Relaxed structures from a DFT study of F on S's site in free-standing monolayer 1T-SnS2

They can include metastable forms and reference structures, such as a clean host or a free molecule. Learned potentials proposed many of the starting structures, and made any amorphous part.

A slab (FS71Sn36, net moment 1 μB), relaxed in rev-vdW-DF2:
108
Lattice="22.0974 0 0 -11.0487 19.1369 0 0 0 19" pbc="T T F"
S 1.827 1.072 7.936
S 20.273 1.073 7.936
S 0 4.234 7.937
S 3.739 4.285 7.95
S 18.357 4.286 7.948
S 11.049 16.946 7.948
S 5.545 1.07 8.031
S 16.553 1.07 8.03
S -1.858 7.457 8.033
S 1.858 7.456 8.033
S -7.361 16.989 8.031
S 7.362 16.989 8.03
S 9.203 1.067 8.079
S 12.895 1.068 8.079
S 7.382 4.246 8.053
S 14.716 4.247 8.053
S 11.049 4.253 8.078
S 9.219 7.449 8.072
S 12.879 7.449 8.072
S 5.527 7.459 8.053
S 16.571 7.459 8.054
S -3.684 10.625 8.082
S 0 10.635 8.079
S 3.684 10.625 8.08
S 7.366 10.631 8.078
S 11.049 10.619 8.072
S 14.731 10.631 8.08
S -5.53 13.822 8.081
S -1.834 13.825 8.091
S 1.834 13.825 8.09
S 5.53 13.822 8.079
S 9.194 13.811 8.052
S 12.904 13.81 8.053
S -3.68 17.009 8.077
S 0 17.002 8.09
S 3.68 17.009 8.076
Sn 1.893 3.218 9.318
Sn 20.203 3.22 9.315
Sn 11.05 19.078 9.317
Sn 5.532 3.191 9.507
Sn 16.565 3.191 9.507
Sn -3.689 6.385 9.508
Sn 0 6.388 9.493
Sn 3.689 6.384 9.508
Sn 7.369 6.381 9.545
Sn 14.729 6.381 9.546
Sn 11.049 12.754 9.545
Sn -9.205 15.939 9.507
Sn 9.205 15.94 9.506
Sn -7.357 19.132 9.491
Sn 7.358 19.132 9.49
Sn 11.049 -0.001 9.573
Sn 9.209 3.191 9.562
Sn 12.889 3.191 9.562
Sn 11.049 6.38 9.563
Sn -5.527 9.569 9.564
Sn -1.841 9.571 9.556
Sn 1.841 9.571 9.555
Sn 5.527 9.569 9.562
Sn 9.208 9.568 9.562
Sn 12.89 9.568 9.563
Sn -7.366 12.756 9.563
Sn -3.682 12.758 9.575
Sn 0 12.759 9.577
Sn 3.683 12.758 9.574
Sn 7.367 12.756 9.561
Sn -5.521 15.946 9.555
Sn -1.84 15.947 9.577
Sn 1.841 15.947 9.576
Sn 5.522 15.947 9.553
Sn -3.68 19.135 9.554
Sn 3.681 19.135 9.553
F 0.005 2.124 10.309
S 3.577 2.155 10.933
S 18.521 2.156 10.932
S -1.814 5.208 10.934
S 1.814 5.208 10.934
S -9.285 18.151 10.933
S 9.287 18.151 10.932
S 7.331 2.128 11.03
S 14.767 2.128 11.029
S 5.489 5.295 11.004
S 9.205 5.311 11.045
S 12.892 5.311 11.046
S 16.608 5.295 11.005
S -3.667 8.473 11.032
S 0 8.482 11.025
S 3.668 8.473 11.031
S 7.361 8.506 11.045
S 11.049 8.505 11.049
S 14.736 8.505 11.047
S 9.205 11.699 11.045
S 12.893 11.699 11.046
S -7.385 14.914 11.031
S 7.386 14.914 11.029
S 11.049 14.925 11.003
S -5.544 18.085 11.023
S 5.545 18.085 11.022
S 11.049 2.138 11.055
S -5.534 11.689 11.057
S -1.834 11.68 11.058
S 1.835 11.68 11.057
S 5.535 11.689 11.055
S -3.692 14.898 11.058
S 0.001 14.884 11.064
S 3.693 14.898 11.056
S -1.858 18.075 11.056
S 1.859 18.075 11.056

A slab (FS71Sn36, charge -1), relaxed in rev-vdW-DF2:
108
Lattice="22.0974 0 0 -11.0487 19.1369 0 0 0 19" pbc="T T F"
S -0.001 4.268 7.938
S 1.855 1.109 7.964
S 5.508 1.086 8.042
S 16.589 1.086 8.045
S 20.241 1.109 7.965
S 3.725 4.271 7.963
S 18.373 4.269 7.967
S -1.836 7.483 8.027
S 1.836 7.484 8.026
S 11.048 16.905 7.954
S -7.367 16.999 8.041
S 7.366 16.998 8.043
S 9.217 1.082 8.081
S 12.881 1.082 8.082
S 11.049 4.241 8.081
S 7.373 4.254 8.059
S 14.726 4.253 8.062
S 5.546 7.475 8.051
S 9.2 7.457 8.072
S 12.898 7.457 8.073
S 16.552 7.474 8.053
S -3.687 10.639 8.077
S 0 10.631 8.07
S 3.687 10.639 8.075
S 7.365 10.616 8.077
S 11.049 10.62 8.073
S 14.733 10.616 8.078
S -5.512 13.838 8.078
S -1.853 13.844 8.085
S 1.853 13.844 8.085
S 5.512 13.839 8.078
S 9.213 13.817 8.055
S 12.885 13.816 8.055
S -3.685 16.997 8.076
S 0 17.016 8.088
S 3.685 16.997 8.078
Sn 11.048 19.04 9.324
Sn -1.865 3.236 9.356
Sn 1.867 3.238 9.35
Sn 3.678 0 9.513
Sn 18.419 -0.001 9.515
Sn 5.518 3.198 9.519
Sn 16.58 3.198 9.523
Sn -3.686 6.393 9.511
Sn 0 6.41 9.485
Sn 3.686 6.394 9.508
Sn 7.365 6.384 9.548
Sn 1.842 9.585 9.55
Sn 9.2 15.929 9.519
Sn 12.897 15.929 9.518
Sn 7.359 0.004 9.559
Sn 11.049 0.006 9.574
Sn 14.739 0.004 9.561
Sn 9.204 3.195 9.565
Sn 12.894 3.195 9.566
Sn 11.049 6.381 9.565
Sn 14.733 6.384 9.55
Sn -5.524 9.573 9.562
Sn -1.842 9.585 9.551
Sn 5.525 9.573 9.56
Sn 9.207 9.568 9.564
Sn 12.891 9.568 9.565
Sn 11.049 12.749 9.551
Sn -7.365 12.754 9.566
Sn -3.684 12.767 9.571
Sn 0 12.77 9.571
Sn 3.684 12.767 9.57
Sn 7.365 12.754 9.565
Sn -5.526 15.952 9.558
Sn -1.843 15.956 9.574
Sn 1.843 15.955 9.574
Sn 5.526 15.951 9.559
F -0.004 2.315 10.357
S -1.782 5.228 10.947
S 1.783 5.227 10.945
S 3.565 2.161 10.953
S 7.325 2.155 11.038
S 14.772 2.154 11.041
S 18.532 2.16 10.956
S 5.507 5.296 11.013
S 9.186 5.306 11.049
S 16.59 5.296 11.017
S -3.667 8.503 11.033
S 0.001 8.496 11.02
S 3.668 8.503 11.031
S 7.358 8.505 11.046
S 14.739 8.505 11.048
S -7.385 14.924 11.039
S 7.384 14.923 11.039
S 11.049 14.909 11.011
S -9.24 18.098 10.963
S -5.569 18.078 11.035
S 5.569 18.077 11.037
S 9.239 18.097 10.964
S 11.048 2.136 11.057
S 12.91 5.306 11.051
S 11.048 8.521 11.053
S -5.51 11.679 11.06
S -1.852 11.684 11.056
S 1.853 11.683 11.055
S 5.51 11.679 11.058
S 9.223 11.683 11.052
S 12.874 11.683 11.052
S -3.692 14.899 11.057
S 0 14.909 11.062
S 3.692 14.899 11.057
S -1.839 18.073 11.058
S 1.839 18.072 11.059
